Relaxed structures: Ir(001) on In2O3(110) (bixbyite structure)

The metal film is strained to fit the substrate, and the learned potential PET-MAD placed it. DFT then relaxed the substrate's upper half and the film's two nearest planes, with the rest of the film rigid.

The substrate's slab alone (64 In and 96 O atoms), relaxed in r2SCAN+rVV10:
160
Lattice="8.7716 0 0 2.9239 16.5399 0 0 0 31.6721" pbc="T T F"
O 6.474 0.1 5.5
O 3.55 8.37 5.5
O 3.742 2.054 5.559
O 9.59 10.324 5.559
O 8.435 2.392 5.707
O 6.102 5.756 5.714
O 5.511 10.662 5.707
O 3.178 14.026 5.714
In 1.669 1.827 5.794
In 7.517 10.097 5.794
In 7.316 4.133 5.922
In 10.224 8.248 5.914
In 4.392 12.403 5.922
In 7.3 16.518 5.914
O 2.006 6.178 6.046
O 8.055 8.102 6.023
O 7.853 14.448 6.046
O 5.131 16.372 6.023
In 4.131 6.4 6.093
In 9.979 14.67 6.093
In 7.132 1.166 7.237
In 4.208 9.436 7.237
O 8.353 5.175 7.426
O 5.429 13.445 7.426
O 1.941 2.932 7.524
O 6.291 3.176 7.482
In 7.106 6.943 7.495
O 7.789 11.202 7.524
O 3.367 11.446 7.482
In 4.182 15.213 7.495
In 4.176 2.817 7.577
In 10.024 11.087 7.577
O 3.883 4.915 7.729
O 5.048 7.526 7.733
O 9.731 13.185 7.729
O 10.895 15.795 7.733
O 5.008 0.78 7.807
In 1.675 5.075 7.827
O 2.084 9.05 7.807
In 7.523 13.345 7.827
O 7.91 8.266 9.02
O 4.986 16.536 9.02
O 8.08 1.842 9.082
O 5.156 10.112 9.082
In 7.514 3.982 9.168
In 4.59 12.252 9.168
O 2.256 6.555 9.336
O 8.103 14.825 9.336
In 1.457 2.078 9.428
O 6.542 5.849 9.417
In 4.402 6.202 9.388
In 7.304 10.348 9.428
O 3.618 14.119 9.417
In 10.25 14.472 9.388
In 4.179 0.147 9.639
In 10.027 8.417 9.639
O 3.604 2.296 9.661
O 0.834 4.162 9.713
O 9.451 10.566 9.661
O 6.682 12.432 9.713
In 7.118 7.364 10.9
In 4.194 15.634 10.9
O 6.711 3.374 11.035
O 3.786 4.893 11.02
O 3.787 11.644 11.035
O 9.634 13.163 11.02
O 4.91 7.481 11.066
O 10.757 15.751 11.066
In 7.508 1.314 11.177
In 1.66 5.449 11.177
In 4.584 9.584 11.177
In 7.508 13.719 11.177
O 5.421 0.905 11.279
O 0.954 1.244 11.336
O 9.199 7.261 11.34
O 2.497 9.175 11.279
O 6.802 9.514 11.336
O 6.275 15.531 11.34
In 4.584 2.961 11.419
In 10.431 11.231 11.419
O 9.461 4.238 12.645
O 6.537 12.508 12.645
In 4.58 6.062 12.721
O 6.801 6.225 12.682
In 10.428 14.332 12.721
O 3.877 14.495 12.682
O 3.357 1.909 12.915
O 9.205 10.179 12.915
In 4.393 0.001 12.972
In 7.31 4.125 12.992
O 2.493 6.359 13.011
In 1.469 8.271 12.972
In 4.386 12.395 12.992
O 8.341 14.629 13.011
O 7.836 2.024 13.232
In 1.277 2.2 13.238
O 4.912 10.294 13.232
In 7.125 10.47 13.238
O 5.159 4.016 13.294
O 2.235 12.286 13.294
In 1.253 5.303 14.493
In 7.101 13.573 14.493
O 5.442 1.015 14.608
O 4.888 7.039 14.588
O 9.19 7.38 14.648
O 2.518 9.285 14.608
O 10.735 15.309 14.588
O 6.266 15.65 14.648
In 7.11 6.954 14.709
In 4.186 15.224 14.709
In 4.195 2.824 14.766
In 10.043 11.094 14.766
O 0.964 0.797 14.923
O 2.084 3.379 14.934
O 7.912 4.886 14.935
O 6.811 9.067 14.923
O 7.932 11.649 14.934
O 4.989 13.156 14.935
In 7.529 0.892 14.988
In 4.605 9.162 14.988
O 5.058 4.145 16.221
O 2.267 6.028 16.187
O 10.906 12.415 16.221
O 8.115 14.298 16.187
In 1.681 8.144 16.315
In 7.529 16.414 16.315
O 8.134 2.448 16.478
O 5.21 10.718 16.478
O 3.623 1.718 16.621
In 1.497 2.081 16.639
In 4.393 6.211 16.571
O 9.471 9.989 16.621
In 7.345 10.351 16.639
In 10.241 14.481 16.571
O 6.525 6.461 16.749
O 3.601 14.731 16.749
O 6.716 0.005 16.906
In 7.13 4.295 16.88
O 3.792 8.275 16.906
In 4.206 12.565 16.88
In 4.173 3.344 18.049
In 10.021 11.614 18.049
In 7.538 1.372 18.214
O 2.065 3.37 18.191
In 1.688 5.436 18.195
O 9.752 7.514 18.23
In 4.614 9.642 18.214
O 7.913 11.64 18.191
In 7.535 13.706 18.195
O 6.829 15.784 18.23
O 0.737 0.693 18.341
In 7.712 7.217 18.274
O 6.585 8.963 18.341
In 4.788 15.486 18.274
O 8.336 5.19 18.39
O 5.412 13.46 18.39
O 6.17 2.869 18.511
O 3.828 5.439 18.485
O 3.246 11.139 18.511
O 9.675 13.709 18.485

The strained film alone (76 Ir atoms), relaxed in r2SCAN+rVV10:
76
Lattice="8.7716 0 0 2.9239 16.5399 0 0 0 31.6721" pbc="T T F"
Ir 3.558 0.338 20.763
Ir 0.942 1.209 20.763
Ir 7.098 2.079 20.763
Ir 4.482 2.95 20.763
Ir 1.866 3.82 20.763
Ir 8.021 4.691 20.763
Ir 5.405 5.561 20.763
Ir 2.789 6.432 20.763
Ir 8.944 7.302 20.763
Ir 6.328 8.173 20.763
Ir 3.712 9.043 20.763
Ir 9.868 9.914 20.763
Ir 7.252 10.784 20.763
Ir 4.636 11.655 20.763
Ir 10.791 12.525 20.763
Ir 8.175 13.396 20.763
Ir 5.559 14.267 20.763
Ir 2.943 15.137 20.763
Ir 9.098 16.008 20.763
Ir 7.945 0.338 22.543
Ir 5.329 1.209 22.543
Ir 2.713 2.079 22.543
Ir 8.868 2.95 22.543
Ir 6.252 3.82 22.543
Ir 3.636 4.691 22.543
Ir 1.02 5.561 22.543
Ir 7.175 6.432 22.543
Ir 4.559 7.302 22.543
Ir 1.943 8.173 22.543
Ir 8.099 9.043 22.543
Ir 5.483 9.914 22.543
Ir 2.867 10.784 22.543
Ir 9.022 11.655 22.543
Ir 6.406 12.525 22.543
Ir 3.79 13.396 22.543
Ir 9.945 14.266 22.543
Ir 7.329 15.137 22.543
Ir 4.713 16.007 22.543
Ir 3.56 0.339 24.452
Ir 0.944 1.21 24.452
Ir 7.099 2.08 24.452
Ir 4.483 2.951 24.452
Ir 1.867 3.821 24.452
Ir 8.022 4.692 24.452
Ir 5.406 5.562 24.452
Ir 2.79 6.433 24.452
Ir 8.946 7.303 24.452
Ir 6.33 8.174 24.452
Ir 3.713 9.044 24.452
Ir 9.869 9.915 24.452
Ir 7.253 10.785 24.452
Ir 4.637 11.656 24.452
Ir 10.792 12.526 24.452
Ir 8.176 13.397 24.452
Ir 5.56 14.267 24.452
Ir 2.944 15.138 24.452
Ir 9.1 16.009 24.452
Ir 7.945 0.339 26.369
Ir 5.329 1.21 26.369
Ir 2.713 2.08 26.369
Ir 8.869 2.951 26.369
Ir 6.253 3.821 26.369
Ir 3.637 4.692 26.369
Ir 1.02 5.562 26.369
Ir 7.176 6.433 26.369
Ir 4.56 7.303 26.369
Ir 1.944 8.174 26.369
Ir 8.099 9.044 26.369
Ir 5.483 9.915 26.369
Ir 2.867 10.785 26.369
Ir 9.023 11.656 26.369
Ir 6.406 12.526 26.369
Ir 3.79 13.397 26.369
Ir 9.946 14.267 26.369
Ir 7.33 15.138 26.369
Ir 4.714 16.009 26.369
